Relaxed structures: Sr3Al3Si2SbO14

Biaxial strain was applied to Sr3Al3Si2SbO14 in the (0001) plane. Positive strain is tensile. The atoms and the rest of the lattice relaxed, so that the only stress is the imposed one.

Sr3Al3Si2SbO14 (P321), relaxed in HSE06 (VASP):
{"group": "P321", "cell": {"a": 8.226, "c": 5.02}, "sites": [["Al", "3f", 0, 0.7451, 0.5], ["O", "2d", "1/3", "2/3", 0.7929], ["O", "6g", 0.1017, 0.2222, 0.7653], ["O", "6g", 0.1659, 0.6956, 0.3469], ["Sb", "1a", 0, 0, 0], ["Si", "2d", "1/3", "2/3", 0.4748], ["Sr", "3e", 0, 0.4288, 0]]}

Sr3Al3Si2SbO14 (P321), -1.5% biaxial strain in the (0001) plane, relaxed in HSE06 (VASP):
{"group": "P321", "cell": {"a": 8.103, "c": 5.074}, "sites": [["Al", "3f", 0, 0.7488, 0.5], ["O", "2d", "1/3", "2/3", 0.7883], ["O", "6g", 0.099, 0.2232, 0.7646], ["O", "6g", 0.1661, 0.6983, 0.3449], ["Sb", "1a", 0, 0, 0], ["Si", "2d", "1/3", "2/3", 0.4737], ["Sr", "3e", 0, 0.4334, 0]]}

Sr3Al3Si2SbO14 (P321), -1.5% biaxial strain in the (0001) plane, relaxed in PBEsol (VASP):
{"group": "P321", "cell": {"a": 8.068, "c": 5.088}, "sites": [["Al", "3f", 0, 0.7516, 0.5], ["O", "2d", "1/3", "2/3", 0.7884], ["O", "6g", 0.0948, 0.2248, 0.7631], ["O", "6g", 0.1653, 0.6994, 0.34], ["Sb", "1a", 0, 0, 0], ["Si", "2d", "1/3", "2/3", 0.472], ["Sr", "3e", 0, 0.4357, 0]]}

Sr3Al3Si2SbO14 (P321), -1.5% biaxial strain in the (0001) plane, relaxed in r2SCAN (VASP):
{"group": "P321", "cell": {"a": 8.095, "c": 5.076}, "sites": [["Al", "3f", 0, 0.7491, 0.5], ["O", "2d", "1/3", "2/3", 0.7884], ["O", "6g", 0.0989, 0.2238, 0.7645], ["O", "6g", 0.1668, 0.6998, 0.344], ["Sb", "1a", 0, 0, 0], ["Si", "2d", "1/3", "2/3", 0.4734], ["Sr", "3e", 0, 0.4345, 0]]}

Sr3Al3Si2SbO14 (P321), -0.75% biaxial strain in the (0001) plane, relaxed in HSE06 (VASP):
{"group": "P321", "cell": {"a": 8.165, "c": 5.047}, "sites": [["Al", "3f", 0, 0.7469, 0.5], ["O", "2d", "1/3", "2/3", 0.7906], ["O", "6g", 0.1004, 0.2227, 0.765], ["O", "6g", 0.1661, 0.697, 0.3459], ["Sb", "1a", 0, 0, 0], ["Si", "2d", "1/3", "2/3", 0.4743], ["Sr", "3e", 0, 0.4311, 0]]}

Sr3Al3Si2SbO14 (P321), -0.75% biaxial strain in the (0001) plane, relaxed in PBEsol (VASP):
{"group": "P321", "cell": {"a": 8.129, "c": 5.06}, "sites": [["Al", "3f", 0, 0.7496, 0.5], ["O", "2d", "1/3", "2/3", 0.7906], ["O", "6g", 0.0963, 0.2244, 0.7635], ["O", "6g", 0.1653, 0.6982, 0.3409], ["Sb", "1a", 0, 0, 0], ["Si", "2d", "1/3", "2/3", 0.4725], ["Sr", "3e", 0, 0.4334, 0]]}

Sr3Al3Si2SbO14 (P321), -0.75% biaxial strain in the (0001) plane, relaxed in r2SCAN (VASP):
{"group": "P321", "cell": {"a": 8.156, "c": 5.048}, "sites": [["Al", "3f", 0, 0.7472, 0.5], ["O", "2d", "1/3", "2/3", 0.7908], ["O", "6g", 0.1002, 0.2233, 0.7649], ["O", "6g", 0.1667, 0.6985, 0.345], ["Sb", "1a", 0, 0, 0], ["Si", "2d", "1/3", "2/3", 0.4739], ["Sr", "3e", 0, 0.4322, 0]]}

Sr3Al3Si2SbO14 (P321), +0.75% biaxial strain in the (0001) plane, relaxed in HSE06 (VASP):
{"group": "P321", "cell": {"a": 8.288, "c": 4.992}, "sites": [["Al", "3f", 0, 0.7432, 0.5], ["O", "2d", "1/3", "2/3", 0.7953], ["O", "6g", 0.103, 0.2218, 0.7656], ["O", "6g", 0.1658, 0.6942, 0.348], ["Sb", "1a", 0, 0, 0], ["Si", "2d", "1/3", "2/3", 0.4754], ["Sr", "3e", 0, 0.4266, 0]]}

Sr3Al3Si2SbO14 (P321), +0.75% biaxial strain in the (0001) plane, relaxed in PBEsol (VASP):
{"group": "P321", "cell": {"a": 8.252, "c": 5.003}, "sites": [["Al", "3f", 0, 0.7457, 0.5], ["O", "2d", "1/3", "2/3", 0.7953], ["O", "6g", 0.0993, 0.2237, 0.7644], ["O", "6g", 0.1652, 0.6954, 0.3428], ["Sb", "1a", 0, 0, 0], ["Si", "2d", "1/3", "2/3", 0.4734], ["Sr", "3e", 0, 0.4288, 0]]}

Sr3Al3Si2SbO14 (P321), +0.75% biaxial strain in the (0001) plane, relaxed in r2SCAN (VASP):
{"group": "P321", "cell": {"a": 8.279, "c": 4.991}, "sites": [["Al", "3f", 0, 0.7435, 0.5], ["O", "2d", "1/3", "2/3", 0.7957], ["O", "6g", 0.1027, 0.2224, 0.7655], ["O", "6g", 0.1664, 0.6956, 0.3471], ["Sb", "1a", 0, 0, 0], ["Si", "2d", "1/3", "2/3", 0.4751], ["Sr", "3e", 0, 0.4277, 0]]}

Sr3Al3Si2SbO14 (P321), +1.5% biaxial strain in the (0001) plane, relaxed in HSE06 (VASP):
{"group": "P321", "cell": {"a": 8.35, "c": 4.963}, "sites": [["Al", "3f", 0, 0.7414, 0.5], ["O", "2d", "1/3", "2/3", 0.7978], ["O", "6g", 0.1042, 0.2213, 0.7659], ["O", "6g", 0.1657, 0.6927, 0.3492], ["Sb", "1a", 0, 0, 0], ["Si", "2d", "1/3", "2/3", 0.476], ["Sr", "3e", 0, 0.4243, 0]]}

Sr3Al3Si2SbO14 (P321), +1.5% biaxial strain in the (0001) plane, relaxed in PBEsol (VASP):
{"group": "P321", "cell": {"a": 8.313, "c": 4.974}, "sites": [["Al", "3f", 0, 0.7437, 0.5], ["O", "2d", "1/3", "2/3", 0.7977], ["O", "6g", 0.1007, 0.2233, 0.7648], ["O", "6g", 0.165, 0.6939, 0.3437], ["Sb", "1a", 0, 0, 0], ["Si", "2d", "1/3", "2/3", 0.4739], ["Sr", "3e", 0, 0.4266, 0]]}

Sr3Al3Si2SbO14 (P321), +1.5% biaxial strain in the (0001) plane, relaxed in r2SCAN (VASP):
{"group": "P321", "cell": {"a": 8.341, "c": 4.962}, "sites": [["Al", "3f", 0, 0.7417, 0.5], ["O", "2d", "1/3", "2/3", 0.7982], ["O", "6g", 0.1039, 0.2219, 0.7657], ["O", "6g", 0.1662, 0.6941, 0.3482], ["Sb", "1a", 0, 0, 0], ["Si", "2d", "1/3", "2/3", 0.4757], ["Sr", "3e", 0, 0.4254, 0]]}

Sr3Al3Si2SbO14 (P321), +1.5% biaxial strain in the (0001) plane, other dimensions held, relaxed in HSE06 (VASP):
{"group": "P321", "cell": {"a": 8.35, "c": 5.02}, "sites": [["Al", "3f", 0, 0.7421, 0.5], ["O", "2d", "1/3", "2/3", 0.7957], ["O", "6g", 0.1048, 0.221, 0.7662], ["O", "6g", 0.1659, 0.6932, 0.351], ["Sb", "1a", 0, 0, 0], ["Si", "2d", "1/3", "2/3", 0.477], ["Sr", "3e", 0, 0.4249, 0]]}

Sr3Al3Si2SbO14 (P321), +1.5% biaxial strain in the (0001) plane, other dimensions held, relaxed in PBEsol (VASP):
{"group": "P321", "cell": {"a": 8.313, "c": 5.032}, "sites": [["Al", "3f", 0, 0.7444, 0.5], ["O", "2d", "1/3", "2/3", 0.7954], ["O", "6g", 0.1012, 0.223, 0.7651], ["O", "6g", 0.1652, 0.6943, 0.3455], ["Sb", "1a", 0, 0, 0], ["Si", "2d", "1/3", "2/3", 0.4749], ["Sr", "3e", 0, 0.4272, 0]]}

Sr3Al3Si2SbO14 (P321), +1.5% biaxial strain in the (0001) plane, other dimensions held, relaxed in r2SCAN (VASP):
{"group": "P321", "cell": {"a": 8.341, "c": 5.02}, "sites": [["Al", "3f", 0, 0.7424, 0.5], ["O", "2d", "1/3", "2/3", 0.796], ["O", "6g", 0.1045, 0.2217, 0.7661], ["O", "6g", 0.1664, 0.6946, 0.3501], ["Sb", "1a", 0, 0, 0], ["Si", "2d", "1/3", "2/3", 0.4767], ["Sr", "3e", 0, 0.426, 0]]}
